Relaxed point defects in HfPb2O6 (P42/mnm)

Each is one defect in a periodic cell, named by the atoms that it adds and removes. Nearby atoms may have rearranged, and its site needn't be the most stable one. Unless it was free, the lattice is the bulk crystal's, which may come from another functional.

One interstitial Pb atom (Hf8O48Pb17, charge +3, atomic moments summing to 0.9 μB), loosely relaxed in r2SCAN:
73
Lattice="9.8572 0 0 0 9.8572 0 0 0 10.0462" pbc="T T T"
O 8.332 3.473 0.026
O 6.42 6.425 0.037
O 1.547 1.414 0.231
O 3.367 8.468 0.244
O 8.876 0.974 1.614
O 4.213 1.14 1.624
O 5.802 3.96 1.594
O 0.999 4.249 1.611
O 3.859 5.544 1.615
O 8.983 5.927 1.594
O 0.721 8.752 1.617
O 5.899 8.901 1.616
Pb 2.457 0.038 1.732
Pb 7.322 2.483 1.672
Pb 2.713 3.063 1.654
Pb 2.242 6.877 1.655
Pb 7.463 7.402 1.671
O 1.617 1.458 3.205
O 3.291 8.425 3.189
Pb 9.599 0.103 3.439
O 8.267 3.42 3.391
Pb 9.753 4.912 3.403
Pb 5.031 4.967 3.406
O 6.51 6.463 3.386
Pb 5.179 9.782 3.439
O 6.586 1.492 3.461
O 1.458 6.402 3.54
O 8.202 8.385 3.463
O 3.488 3.454 3.559
O 3.927 0.926 4.935
O 0.985 8.941 4.931
Hf 2.461 2.396 5.02
O 0.951 3.807 4.969
O 3.971 6.076 4.967
Hf 2.45 7.476 5.019
O 8.897 1.115 5.134
Hf 7.388 2.555 5.086
O 5.918 3.977 5.074
O 8.863 5.904 5.072
Hf 7.389 7.325 5.084
O 5.877 8.76 5.13
O 1.595 1.433 6.643
O 6.417 1.558 6.633
O 3.352 3.379 6.608
O 8.347 3.474 6.646
O 6.42 6.411 6.646
O 1.56 6.499 6.605
O 8.348 8.328 6.632
O 3.316 8.44 6.645
Pb 4.889 0.057 6.686
Pb 0.112 4.904 6.674
Pb 4.803 4.97 6.671
Pb 0.028 9.815 6.687
Pb 7.391 2.544 8.335
Pb 7.384 7.332 8.338
O 8.941 1.043 8.381
Pb 2.434 2.36 8.388
O 5.859 4.028 8.387
O 8.921 5.858 8.394
Pb 2.48 7.506 8.389
O 5.838 8.837 8.378
O 3.973 0.853 8.522
O 0.889 3.869 8.464
O 4.029 6.006 8.468
O 0.941 9.01 8.518
O 3.525 3.495 9.84
O 1.418 6.362 9.864
Hf 9.628 0.08 9.97
O 6.494 1.421 9.993
Hf 9.76 4.907 9.973
Hf 5.026 4.966 9.966
O 8.283 8.46 9.992
Hf 5.153 9.796 9.971

O in place of one Hf atom (Hf7O49Pb16, charge -2), loosely relaxed in r2SCAN:
72
Lattice="9.8572 0 0 0 9.8572 0 0 0 10.0462" pbc="T T T"
O 8.335 3.509 0.045
Hf 9.853 4.947 0.01
Hf 4.895 4.972 0.032
O 1.516 6.308 0.013
O 6.352 6.359 0.028
O 3.93 0.938 1.567
O 0.874 3.903 1.607
O 5.838 3.917 1.593
O 3.946 5.854 1.631
O 8.951 5.86 1.626
Pb 7.438 7.468 1.648
O 5.82 8.96 1.632
Pb 2.424 2.448 1.653
Pb 7.393 2.416 1.71
Pb 2.423 7.42 1.671
O 0.998 8.887 1.712
O 8.652 0.823 1.873
Pb 0.013 9.811 3.305
Pb 4.902 0.002 3.366
O 1.549 1.538 3.398
O 3.424 3.407 3.396
Pb 4.975 4.898 3.36
Pb 9.834 4.925 3.377
O 6.474 6.439 3.375
O 3.463 8.288 3.443
O 6.347 1.571 3.52
O 8.304 3.428 3.483
O 1.57 6.344 3.452
O 8.331 8.254 3.469
O 3.936 0.994 5.036
Hf 2.466 2.463 4.981
O 0.956 3.872 5.025
O 4.016 5.932 5.014
Hf 2.493 7.35 5.007
Hf 7.373 7.383 5.039
O 1.038 8.808 4.969
O 5.92 8.852 5.024
O 8.919 0.976 5.092
Hf 7.427 2.41 5.055
O 5.966 3.932 5.071
O 8.847 5.913 5.061
O 1.619 1.497 6.583
O 3.417 3.447 6.573
O 1.597 6.336 6.575
O 3.423 8.304 6.609
O 8.269 8.371 6.617
O 6.502 1.492 6.707
O 8.311 3.405 6.672
Pb 0.009 4.913 6.691
Pb 4.95 4.953 6.7
O 6.47 6.462 6.699
Pb 0.118 9.75 6.681
Pb 4.927 9.84 6.69
Pb 2.497 2.516 8.289
O 0.825 8.661 8.278
O 3.973 0.962 8.436
O 9.337 1.329 8.406
Pb 7.369 2.537 8.436
O 0.937 3.973 8.443
O 3.947 5.844 8.44
O 8.919 5.814 8.432
Pb 2.434 7.385 8.374
Pb 7.438 7.419 8.419
O 5.816 8.909 8.421
O 5.79 3.979 8.464
O 9.827 0.979 9.703
O 1.391 1.35 9.846
O 6.407 1.445 10.014
O 3.402 3.428 10.037
O 3.496 8.344 10.025
O 8.293 8.39 10.036
Hf 4.918 9.83 10.03

O in place of one Hf atom (Hf7O49Pb16, charge -4), loosely relaxed in r2SCAN:
72
Lattice="9.8572 0 0 0 9.8572 0 0 0 10.0462" pbc="T T T"
O 0.596 0.639 0.046
O 1.792 1.134 0.011
O 8.302 3.514 0.002
Hf 9.797 4.946 -0.001
O 6.401 6.372 0.005
O 3.458 8.362 0.006
O 4.039 0.924 1.633
O 0.842 3.95 1.59
O 5.841 3.967 1.613
O 3.974 5.875 1.605
O 8.918 5.872 1.633
Pb 7.475 7.488 1.634
O 5.845 8.906 1.615
Pb 7.364 2.438 1.673
Pb 2.522 2.541 1.703
Pb 2.42 7.377 1.673
O 8.769 0.988 1.846
O 0.866 8.683 1.836
Pb 9.851 0.001 3.319
O 1.57 1.511 3.443
Pb 9.835 4.908 3.361
Pb 4.953 4.963 3.362
O 6.471 6.463 3.359
O 3.433 8.287 3.442
Pb 4.921 9.834 3.362
O 6.352 1.566 3.475
O 3.421 3.46 3.459
O 8.246 3.487 3.452
O 1.595 6.302 3.472
O 8.269 8.336 3.469
O 3.908 0.971 5.021
O 8.862 1.01 5.022
Hf 2.447 2.435 5.018
Hf 7.393 2.446 5.022
O 0.932 3.859 5.021
O 5.93 3.966 5.022
O 8.865 5.946 5.02
O 3.996 5.977 5.021
Hf 2.434 7.391 5.022
Hf 7.375 7.375 5.023
O 0.973 8.824 5.022
O 5.907 8.838 5.024
O 1.559 1.51 6.576
O 6.358 1.564 6.576
O 3.414 3.454 6.586
O 8.244 3.49 6.592
O 1.585 6.315 6.573
O 3.44 8.284 6.593
O 8.277 8.325 6.584
Pb 9.832 4.911 6.68
Pb 4.946 4.955 6.682
O 6.466 6.458 6.684
Pb 4.919 9.837 6.682
Pb 9.849 9.85 6.727
O 8.803 1.008 8.206
O 0.915 8.743 8.233
Pb 2.493 2.52 8.335
O 4.026 0.91 8.414
Pb 7.374 2.439 8.372
O 5.845 3.969 8.431
O 3.976 5.884 8.437
O 8.919 5.874 8.411
Pb 2.422 7.383 8.372
Pb 7.458 7.473 8.413
O 5.84 8.903 8.431
O 0.834 3.957 8.45
O 6.325 1.489 10.041
O 3.508 3.511 10.037
Hf 4.957 4.97 10.043
O 1.499 6.298 10.044
O 8.369 8.385 10.039
Hf 4.906 9.844 10.044

O in place of one Hf atom (Hf7O49Pb16, charge -6), loosely relaxed in r2SCAN:
72
Lattice="9.8572 0 0 0 9.8572 0 0 0 10.0462" pbc="T T T"
O 6.284 1.556 0.013
O 8.429 3.423 0.035
O 1.495 6.353 0.046
O 1.483 1.473 0.095
Hf 0.044 4.881 0.069
O 3.46 8.384 0.064
O 4.04 0.886 1.61
Pb 2.577 2.442 1.593
O 5.887 3.947 1.625
O 3.984 5.86 1.594
Pb 8.016 7.817 1.575
O 5.853 8.906 1.643
Pb 7.41 2.397 1.694
O 1.011 3.919 1.652
O 9.017 5.699 1.685
Pb 2.424 7.414 1.701
O 8.775 0.852 1.823
O 0.701 8.581 1.905
Pb 4.983 9.768 3.343
Pb 0.048 0.071 3.434
O 1.632 1.518 3.427
O 3.428 3.43 3.382
Pb 0.041 4.835 3.405
Pb 4.946 4.989 3.361
O 6.432 1.516 3.479
O 8.31 3.397 3.477
O 1.621 6.278 3.473
O 6.469 6.407 3.484
O 3.382 8.298 3.471
O 8.308 8.502 3.721
O 4.041 1.04 4.94
Hf 2.533 2.464 5.02
O 5.808 3.821 5.003
O 8.936 5.947 5.025
Hf 7.364 7.354 4.99
O 8.92 1.079 5.123
Hf 7.374 2.433 5.063
O 0.967 3.809 5.109
O 3.915 5.879 5.081
Hf 2.396 7.345 5.057
O 0.969 8.811 5.091
O 5.846 8.804 5.084
O 1.878 1.252 6.513
O 6.455 1.481 6.641
O 8.068 3.676 6.564
O 1.525 6.35 6.63
O 6.439 6.332 6.598
O 3.356 8.303 6.58
Pb 4.798 0.044 6.686
O 3.384 3.353 6.692
Pb 4.929 4.817 6.724
Pb 9.8 4.899 6.746
O 8.268 8.261 6.653
Pb 9.836 9.834 6.859
O 9.622 1.912 7.734
Pb 7.259 7.303 8.327
O 5.553 8.748 8.295
Pb 2.246 2.289 8.396
Pb 7.583 2.323 8.39
O 1.044 4.11 8.448
O 4.003 5.879 8.439
Pb 2.471 7.394 8.401
O 0.934 8.77 8.386
O 3.982 0.932 8.486
O 5.933 3.927 8.461
O 8.936 5.883 8.542
O 8.371 0.233 8.825
O 7.707 9.069 9.573
O 3.487 3.49 9.969
Hf 4.991 4.899 10.042
O 6.38 6.378 9.984
Hf 5.073 9.762 10.03

O in place of one Hf atom (Hf7O49Pb16, charge -1, atomic moments summing to 0.9 μB), loosely relaxed in r2SCAN:
72
Lattice="9.8572 0 0 0 9.8572 0 0 0 10.0462" pbc="T T T"
O 3.369 3.412 0.007
O 8.351 3.472 0.009
Hf 0.002 4.932 0.008
Hf 4.875 4.996 0.032
O 6.333 6.354 0.028
O 3.933 0.955 1.583
O 0.908 3.902 1.605
O 5.815 3.92 1.598
O 3.928 5.837 1.644
O 8.941 5.826 1.622
Pb 7.439 7.451 1.639
O 5.825 8.961 1.629
Pb 7.37 2.442 1.708
Pb 2.506 2.517 1.741
Pb 2.414 7.409 1.671
O 0.98 8.864 1.679
O 8.78 0.976 1.786
Pb 0.016 9.832 3.241
O 1.57 1.547 3.402
Pb 5 4.921 3.381
Pb 9.834 4.92 3.381
O 6.485 6.453 3.369
O 3.468 8.278 3.43
O 8.311 8.298 3.442
Pb 4.911 9.843 3.377
O 6.382 1.542 3.515
O 3.453 3.437 3.461
O 8.295 3.435 3.489
O 1.57 6.331 3.452
O 1.045 8.812 4.905
O 3.933 0.99 5.043
Hf 2.46 2.458 5.012
O 0.944 3.865 5.035
O 4.028 5.948 5.02
Hf 2.495 7.346 4.998
Hf 7.391 7.404 5.032
O 5.922 8.849 5.037
O 8.936 0.968 5.068
Hf 7.431 2.412 5.056
O 5.991 3.939 5.084
O 8.837 5.912 5.06
O 1.592 1.504 6.607
O 3.427 3.452 6.569
O 1.573 6.363 6.574
O 3.409 8.302 6.608
O 8.289 8.37 6.617
Pb 0.136 9.722 6.601
O 6.499 1.484 6.711
O 8.33 3.35 6.716
Pb 0.001 4.913 6.692
Pb 4.949 4.969 6.695
O 6.479 6.476 6.702
Pb 4.915 9.832 6.695
O 0.878 8.751 8.247
Pb 2.515 2.532 8.281
Pb 7.302 2.54 8.439
O 0.955 3.964 8.436
O 3.93 5.844 8.437
O 8.923 5.808 8.434
Pb 2.421 7.387 8.37
Pb 7.429 7.417 8.416
O 5.807 8.919 8.43
O 3.941 0.962 8.452
O 9.317 1.208 8.503
O 5.746 3.985 8.466
O 0.055 0.756 9.655
O 1.24 1.413 9.893
O 6.386 1.451 10.021
O 1.5 6.318 10.045
O 3.471 8.352 10.028
O 8.296 8.368 10.03
Hf 4.904 9.821 10.044

O in place of one Hf atom (Hf7O49Pb16, charge -3, atomic moments summing to 0.9 μB), loosely relaxed in r2SCAN:
72
Lattice="9.8572 0 0 0 9.8572 0 0 0 10.0462" pbc="T T T"
O 1.638 1.458 0.024
O 8.347 3.47 0.007
O 6.402 6.379 0.011
O 3.435 8.383 0.01
O 0.61 0.622 0.124
O 3.977 0.948 1.618
O 0.925 3.93 1.603
O 5.825 3.948 1.604
O 3.957 5.846 1.598
O 8.947 5.838 1.614
Pb 7.513 7.507 1.64
O 5.829 8.928 1.61
Pb 7.363 2.42 1.67
Pb 2.581 2.575 1.737
Pb 2.409 7.372 1.669
O 8.659 0.857 1.824
O 0.788 8.601 1.841
Pb 9.856 0.004 3.307
O 6.49 6.478 3.329
O 1.571 1.547 3.382
O 8.28 3.449 3.423
Pb 9.844 4.906 3.361
Pb 4.974 4.981 3.352
O 3.42 8.297 3.419
Pb 4.914 9.836 3.361
O 6.323 1.581 3.489
O 3.443 3.462 3.483
O 1.6 6.297 3.487
O 8.281 8.327 3.49
O 3.869 0.947 5.016
O 8.882 1.029 5.022
Hf 2.429 2.423 5.012
Hf 7.398 2.452 5.018
O 0.933 3.848 5.019
O 5.977 4.014 5.019
O 8.85 5.919 5.017
O 4.03 6.002 5.018
Hf 2.444 7.398 5.019
Hf 7.366 7.364 5.024
O 5.893 8.827 5.021
O 1.009 8.867 5.025
O 1.567 1.545 6.629
O 6.344 1.568 6.563
O 3.435 3.451 6.559
O 8.274 3.461 6.606
O 1.583 6.319 6.563
O 3.435 8.289 6.608
O 8.286 8.314 6.578
Pb 9.843 4.906 6.675
Pb 4.96 4.968 6.684
O 6.48 6.467 6.711
Pb 4.908 9.841 6.676
Pb 9.847 9.852 6.738
O 8.785 0.953 8.258
Pb 2.541 2.54 8.294
O 0.886 8.731 8.257
O 3.961 0.938 8.42
Pb 7.38 2.425 8.37
O 0.918 3.927 8.438
O 5.842 3.961 8.434
O 8.948 5.834 8.424
O 3.967 5.867 8.438
Pb 2.415 7.387 8.372
Pb 7.469 7.468 8.408
O 5.821 8.929 8.429
O 6.29 1.505 10.034
O 3.465 3.473 10.024
Hf 9.829 4.911 10.044
Hf 4.973 4.977 10.038
O 1.515 6.277 10.038
O 8.363 8.391 10.025
Hf 4.913 9.834 10.044

O in place of one Hf atom (Hf7O49Pb16, charge -5, atomic moments summing to 0.9 μB), loosely relaxed in r2SCAN:
72
Lattice="9.8572 0 0 0 9.8572 0 0 0 10.0462" pbc="T T T"
O 8.427 3.431 0.05
Hf 4.988 4.911 0.01
O 1.504 6.346 0.033
O 1.498 1.488 0.097
Hf 0.049 4.886 0.056
O 3.461 8.39 0.072
O 4.054 0.904 1.608
Pb 2.576 2.462 1.6
O 5.897 3.947 1.618
O 3.991 5.868 1.602
Pb 8.037 7.845 1.572
Pb 7.408 2.394 1.7
O 0.989 3.938 1.653
O 9.004 5.765 1.659
Pb 2.416 7.41 1.694
O 5.88 8.917 1.651
O 8.75 0.831 1.822
O 0.698 8.595 1.878
Pb 0.061 0.078 3.416
O 1.638 1.521 3.423
O 3.43 3.426 3.377
Pb 0.029 4.859 3.394
Pb 4.953 4.975 3.365
Pb 4.977 9.786 3.351
O 6.428 1.529 3.486
O 8.315 3.409 3.477
O 1.611 6.297 3.466
O 6.466 6.4 3.481
O 3.384 8.306 3.46
O 8.316 8.473 3.67
O 4.033 1.04 4.965
Hf 2.517 2.462 5.024
O 5.809 3.805 5.014
O 8.938 5.968 5.016
Hf 7.357 7.35 4.971
O 8.916 1.049 5.106
Hf 7.391 2.438 5.066
O 0.974 3.827 5.09
O 3.907 5.871 5.069
Hf 2.414 7.35 5.054
O 0.965 8.809 5.081
O 5.871 8.821 5.074
O 1.825 1.293 6.531
O 8.102 3.679 6.557
O 6.415 6.315 6.556
O 1.538 6.356 6.63
O 3.376 8.307 6.58
Pb 4.832 0.036 6.686
O 6.503 1.47 6.686
O 3.372 3.352 6.702
Pb 4.906 4.807 6.714
Pb 9.818 4.915 6.724
O 8.234 8.252 6.68
Pb 9.838 9.798 6.837
O 9.521 1.818 7.773
Pb 7.23 7.215 8.296
O 5.583 8.735 8.319
Pb 2.27 2.289 8.399
Pb 7.567 2.374 8.407
O 1.002 4.067 8.438
O 4.019 5.896 8.438
Pb 2.484 7.403 8.404
O 0.95 8.778 8.379
O 3.997 0.923 8.478
O 5.935 3.963 8.46
O 8.941 5.885 8.531
O 8.387 0.134 8.957
O 7.645 9.025 9.587
O 6.307 1.546 10.029
O 3.496 3.508 9.976
O 6.397 6.402 10.01
Hf 5.051 9.763 10.045

O in place of one Hf atom (Hf7O49Pb16, charge +1, atomic moments summing to 0.9 μB), loosely relaxed in r2SCAN:
72
Lattice="9.8572 0 0 0 9.8572 0 0 0 10.0462" pbc="T T T"
O 8.388 3.444 0.018
Hf 0.043 4.928 -0.001
Hf 4.824 5.046 0.011
O 1.526 6.318 0.002
O 6.379 6.399 0.021
O 3.967 0.951 1.587
O 0.908 3.903 1.609
O 5.755 3.979 1.58
O 3.939 5.88 1.645
O 8.939 5.867 1.587
O 0.88 8.857 1.626
O 5.874 8.922 1.596
Pb 2.542 2.532 1.75
Pb 7.314 2.553 1.662
Pb 2.407 7.439 1.665
Pb 7.408 7.39 1.696
O 8.531 0.776 1.89
Pb 0.094 9.739 3.33
O 1.55 1.52 3.369
O 6.491 1.49 3.426
O 8.312 3.415 3.417
Pb -0.001 4.926 3.371
Pb 4.964 4.925 3.379
O 1.566 6.373 3.441
O 6.476 6.427 3.409
O 3.44 8.309 3.417
O 8.326 8.285 3.441
Pb 4.938 9.834 3.363
O 3.424 3.436 3.472
O 3.963 1.004 5.018
Hf 2.438 2.422 5.008
Hf 7.469 2.41 5.035
O 0.929 3.843 5.023
O 5.98 3.876 5.04
O 4.021 5.926 5.024
O 8.854 5.906 5.047
Hf 2.524 7.333 5.015
Hf 7.399 7.39 5.036
O 1.065 8.788 4.997
O 5.941 8.858 5.026
O 8.968 0.936 5.059
O 1.589 1.486 6.636
O 3.415 3.434 6.555
O 1.578 6.369 6.587
O 6.463 6.426 6.645
O 3.437 8.312 6.619
O 8.284 8.348 6.645
O 6.526 1.475 6.689
O 8.338 3.356 6.696
Pb 0.01 4.915 6.685
Pb 4.955 4.914 6.675
Pb 0.12 9.714 6.671
Pb 4.937 9.84 6.687
Pb 2.53 2.53 8.273
Pb 7.294 2.553 8.421
O 0.946 3.964 8.426
O 3.947 5.872 8.406
Pb 7.383 7.346 8.363
Pb 2.423 7.406 8.365
O 0.856 8.777 8.359
O 3.968 0.954 8.45
O 9.276 1.21 8.535
O 5.764 4.015 8.48
O 8.921 5.843 8.458
O 5.887 8.92 8.455
O 0.002 0.85 9.723
O 1.168 1.496 9.925
O 6.403 1.469 10.032
O 3.368 3.436 10.039
O 3.481 8.362 10.033
O 8.292 8.524 10.015
Hf 4.914 9.824 10.04

O in place of one Pb atom (Hf8O49Pb15, charge -2), loosely relaxed in r2SCAN:
72
Lattice="9.8572 0 0 0 9.8572 0 0 0 10.0462" pbc="T T T"
O 3.494 3.436 0.024
O 6.423 6.404 0.028
Hf 0.061 0.001 0.111
O 8.812 1.038 1.308
O 1.008 8.853 1.481
O 4.001 0.91 1.601
Pb 7.403 2.457 1.63
O 0.913 4.007 1.572
O 5.92 4.029 1.638
O 4.005 5.895 1.571
O 8.949 5.925 1.643
Pb 2.444 7.418 1.65
O 5.939 8.987 1.6
Pb 2.434 2.436 1.688
Pb 7.446 7.472 1.671
Pb 4.913 4.989 3.344
O 1.571 1.615 3.383
O 6.364 1.588 3.394
O 3.462 3.443 3.409
O 8.351 3.385 3.429
Pb 0.028 4.912 3.356
O 1.581 6.4 3.425
O 6.534 6.524 3.395
O 3.485 8.269 3.408
Pb 4.915 9.852 3.357
O 8.343 8.524 3.617
O 8.919 0.035 3.718
O 8.539 0.657 4.953
O 3.932 0.969 5.034
Hf 2.417 2.393 4.952
Hf 7.3 2.513 4.967
O 1.011 3.938 5.01
O 5.969 4.005 5.02
O 8.856 5.925 5.018
O 4.007 5.972 5.024
Hf 2.432 7.445 5.017
O 5.93 8.854 5.03
Hf 7.363 7.36 5.114
O 1.112 8.82 5.226
O 1.49 1.586 6.616
O 6.44 1.553 6.605
O 8.409 3.306 6.554
O 3.414 3.393 6.622
O 1.627 6.352 6.641
Pb 0.032 4.908 6.669
Pb 4.871 4.941 6.696
O 6.429 6.45 6.678
O 3.527 8.236 6.661
O 8.323 8.276 6.676
Pb 0.049 9.798 6.669
Pb 4.947 9.843 6.688
O 3.963 0.904 8.403
O 8.939 0.889 8.369
Pb 7.446 2.437 8.357
Pb 2.475 2.481 8.364
O 0.912 3.971 8.45
O 5.905 4.01 8.397
O 8.93 5.863 8.386
Pb 2.474 7.403 8.382
Pb 7.4 7.389 8.414
O 0.962 8.913 8.442
O 4.001 5.85 8.479
O 5.934 8.967 8.45
Hf 4.92 0.026 10.03
O 1.526 1.481 10.006
O 6.286 1.581 9.981
O 8.313 3.577 9.995
Hf 4.974 4.902 10.04
Hf 9.851 4.958 10.034
O 1.504 6.344 10.005
O 3.553 8.35 10.017
O 8.445 8.334 10.044

O in place of one Pb atom (Hf8O49Pb15, charge -4), loosely relaxed in r2SCAN:
72
Lattice="9.8572 0 0 0 9.8572 0 0 0 10.0462" pbc="T T T"
O 3.439 3.444 0.038
Hf 0.003 0.004 0.098
O 8.834 1.065 1.358
O 1.049 8.824 1.361
O 3.984 0.925 1.584
O 0.927 3.985 1.588
O 5.878 4.003 1.612
O 4.004 5.879 1.617
O 8.97 5.87 1.596
Pb 7.358 7.355 1.62
O 5.867 8.965 1.597
Pb 2.397 2.397 1.681
Pb 7.405 2.476 1.652
Pb 2.473 7.404 1.656
Pb 4.932 0.019 3.345
Pb 0.015 4.937 3.346
O 1.566 1.558 3.378
O 6.418 1.576 3.432
O 3.413 3.407 3.423
O 8.285 3.483 3.411
Pb 4.901 4.896 3.385
O 1.575 6.422 3.433
O 6.441 6.425 3.441
O 3.478 8.289 3.41
O 8.224 8.252 3.46
O 9.177 9.198 3.537
O 3.908 0.961 5.012
Hf 2.353 2.355 4.966
Hf 7.438 2.468 5.025
O 0.961 3.909 5.006
O 3.993 5.945 5.049
O 8.883 5.979 5.01
Hf 2.474 7.434 5.03
O 5.971 8.877 5.006
O 5.943 3.985 5.05
Hf 7.28 7.287 5.109
O 8.847 1.225 5.312
O 1.238 8.845 5.324
O 6.35 1.62 6.64
O 3.381 3.384 6.615
O 1.623 6.347 6.64
O 8.289 8.291 6.6
Pb 9.846 9.842 6.61
Pb 4.937 0.009 6.685
O 1.55 1.55 6.664
O 8.201 3.582 6.679
Pb 0.006 4.94 6.683
Pb 4.88 4.878 6.709
O 6.42 6.415 6.717
O 3.585 8.2 6.685
O 3.948 0.903 8.439
O 8.916 0.904 8.398
Pb 7.422 2.44 8.377
Pb 2.472 2.472 8.372
O 0.901 3.949 8.434
Pb 2.441 7.421 8.378
Pb 7.429 7.428 8.387
O 0.904 8.912 8.403
O 5.942 8.976 8.446
O 5.819 3.951 8.459
O 3.953 5.822 8.458
O 8.98 5.947 8.452
Hf 4.933 0.013 10.029
O 1.477 1.48 9.998
O 6.305 1.546 10.014
O 8.319 3.576 9.998
Hf 0.017 4.928 10.029
Hf 4.902 4.904 10.04
O 1.55 6.302 10.016
O 6.376 6.379 10
O 3.569 8.322 10.004
O 8.376 8.384 10.029

O in place of one Pb atom (Hf8O49Pb15, charge -1, atomic moments summing to 0.9 μB), loosely relaxed in r2SCAN:
72
Lattice="9.8572 0 0 0 9.8572 0 0 0 10.0462" pbc="T T T"
O 3.471 3.425 0.036
O 8.391 8.352 0.023
Hf 0.032 9.851 0.163
O 8.8 1.026 1.397
O 1.003 8.848 1.493
O 4.014 0.912 1.592
Pb 7.402 2.484 1.615
O 0.909 4.01 1.585
O 5.925 4.047 1.635
O 4.033 5.91 1.569
O 8.934 5.919 1.619
Pb 7.35 7.356 1.589
O 5.946 8.961 1.611
Pb 2.422 2.421 1.686
Pb 2.456 7.423 1.656
Pb 0.027 4.929 3.349
Pb 4.874 4.989 3.337
Pb 4.914 0.007 3.352
O 1.576 1.601 3.382
O 6.4 1.568 3.402
O 3.451 3.437 3.416
O 8.343 3.415 3.42
O 1.573 6.425 3.431
O 6.554 6.559 3.388
O 3.47 8.291 3.417
O 8.398 8.645 3.643
O 8.991 0.018 3.747
O 8.627 0.677 4.892
O 3.931 0.976 5.03
Hf 2.404 2.394 4.957
Hf 7.289 2.568 4.956
O 1 3.944 5.01
O 5.963 4.029 5
O 4.015 5.984 5.029
O 8.856 5.962 4.999
Hf 2.433 7.457 5.025
O 5.935 8.852 5.02
Hf 7.32 7.34 5.146
O 1.078 8.836 5.222
O 6.467 1.542 6.575
O 1.486 1.568 6.62
O 8.393 3.337 6.553
O 3.4 3.384 6.625
O 1.612 6.385 6.641
O 8.327 8.301 6.649
Pb 4.94 0.002 6.683
Pb 0.031 4.927 6.665
Pb 4.86 4.919 6.695
O 6.428 6.432 6.679
O 3.5 8.267 6.666
Pb 0.118 9.745 6.768
Pb 7.451 2.427 8.339
O 3.966 0.91 8.415
O 8.946 0.863 8.37
Pb 2.461 2.466 8.368
O 0.928 3.981 8.433
O 5.878 3.971 8.386
O 8.947 5.891 8.391
Pb 2.496 7.385 8.399
Pb 7.421 7.412 8.394
O 5.93 8.961 8.429
O 3.986 5.822 8.464
O 0.97 8.873 8.518
Hf 4.936 0.019 10.029
O 1.481 1.486 10.015
O 6.317 1.559 9.973
O 8.346 3.547 9.97
Hf 0.02 4.943 10.025
Hf 4.949 4.865 10.017
O 1.533 6.326 10.025
O 6.395 6.368 9.992
O 3.568 8.34 10.025

O in place of one Pb atom (Hf8O49Pb15, charge -3, atomic moments summing to 0.9 μB), loosely relaxed in r2SCAN:
72
Lattice="9.8572 0 0 0 9.8572 0 0 0 10.0462" pbc="T T T"
O 3.435 3.438 0.045
Hf 0.007 0.008 0.114
O 8.826 1.038 1.395
O 1.036 8.821 1.391
O 3.998 0.918 1.59
O 0.919 3.998 1.593
O 5.883 4.011 1.616
O 4.012 5.883 1.616
O 8.955 5.891 1.603
Pb 2.468 7.405 1.65
Pb 7.353 7.352 1.604
O 5.89 8.953 1.605
Pb 2.397 2.396 1.699
Pb 7.406 2.468 1.652
Pb 4.929 0.016 3.353
O 1.554 1.55 3.379
O 6.414 1.57 3.435
O 3.407 3.407 3.432
O 8.283 3.488 3.403
Pb 0.014 4.93 3.353
Pb 4.904 4.902 3.382
O 1.571 6.412 3.434
O 6.471 6.468 3.404
O 3.485 8.285 3.401
O 8.279 8.283 3.452
O 9.225 9.228 3.545
O 3.907 0.952 5.021
Hf 2.344 2.345 4.97
Hf 7.446 2.47 5.024
O 0.95 3.906 5.021
O 5.965 4.01 5.042
O 4.011 5.969 5.04
O 8.857 5.957 5.015
Hf 2.469 7.446 5.023
O 5.955 8.857 5.015
Hf 7.265 7.267 5.126
O 8.845 1.205 5.287
O 1.196 8.838 5.284
O 6.35 1.617 6.63
O 3.375 3.377 6.611
O 1.618 6.348 6.63
O 8.29 8.291 6.584
Pb 9.849 9.849 6.615
Pb 4.937 0.012 6.683
O 1.548 1.541 6.674
O 8.217 3.576 6.679
Pb 0.012 4.937 6.682
Pb 4.872 4.873 6.7
O 6.414 6.416 6.73
O 3.568 8.224 6.678
O 3.959 0.9 8.434
O 8.909 0.897 8.411
Pb 7.421 2.44 8.372
Pb 2.468 2.468 8.374
O 0.895 3.955 8.433
O 8.985 5.947 8.43
Pb 2.439 7.421 8.372
Pb 7.437 7.439 8.381
O 0.893 8.905 8.412
O 5.942 8.983 8.429
O 5.818 3.945 8.455
O 3.948 5.821 8.453
Hf 4.935 0.01 10.032
O 1.482 1.482 10.007
O 6.307 1.545 10.015
O 8.319 3.573 10.002
Hf 0.012 4.932 10.032
Hf 4.9 4.9 10.037
O 1.548 6.303 10.014
O 6.381 6.38 9.99
O 3.572 8.32 10.001
O 8.37 8.377 10.044
